Relaxed crystal structures

Zn2Ni3O8 (C2/m), relaxed in r2SCAN+U:
{"group": "C2/m", "cell": {"a": 9.675, "b": 5.577, "c": 4.802, "beta": 103.52}, "sites": [["Zn", "4i", 0.2908, 0, 0.8847], ["Ni", "2a", 0, 0, 0], ["Ni", "4h", 0, 0.2516, 0.5], ["O", "4i", 0.1011, 0, 0.3791], ["O", "4i", 0.392, 0, 0.5816], ["O", "8j", 0.1132, 0.2262, 0.8712]]}

NiUO4 (Imma), relaxed in r2SCAN+U:
{"group": "Imma", "cell": {"a": 6.493, "b": 6.885, "c": 6.489}, "sites": [["Ni", "4a", 0, 0, 0], ["U", "4e", 0, 0.25, 0.4634], ["O", "8h", 0, 0.0261, 0.6945], ["O", "8i", 0.1971, 0.25, 0.0327]]}

CeNiTeO6 (P42nm), relaxed in r2SCAN+U:
{"group": "P4_2nm", "cell": {"a": 4.863, "c": 9.613}, "sites": [["Ce", "2a", 0, 0, 0], ["Ni", "2a", 0, 0, 0.3276], ["Te", "2a", 0, 0, 0.6622], ["O", "4c", 0.1775, 0.1775, 0.5059], ["O", "4c", 0.1937, 0.1937, 0.8071], ["O", "4c", 0.2181, 0.2181, 0.1688]]}
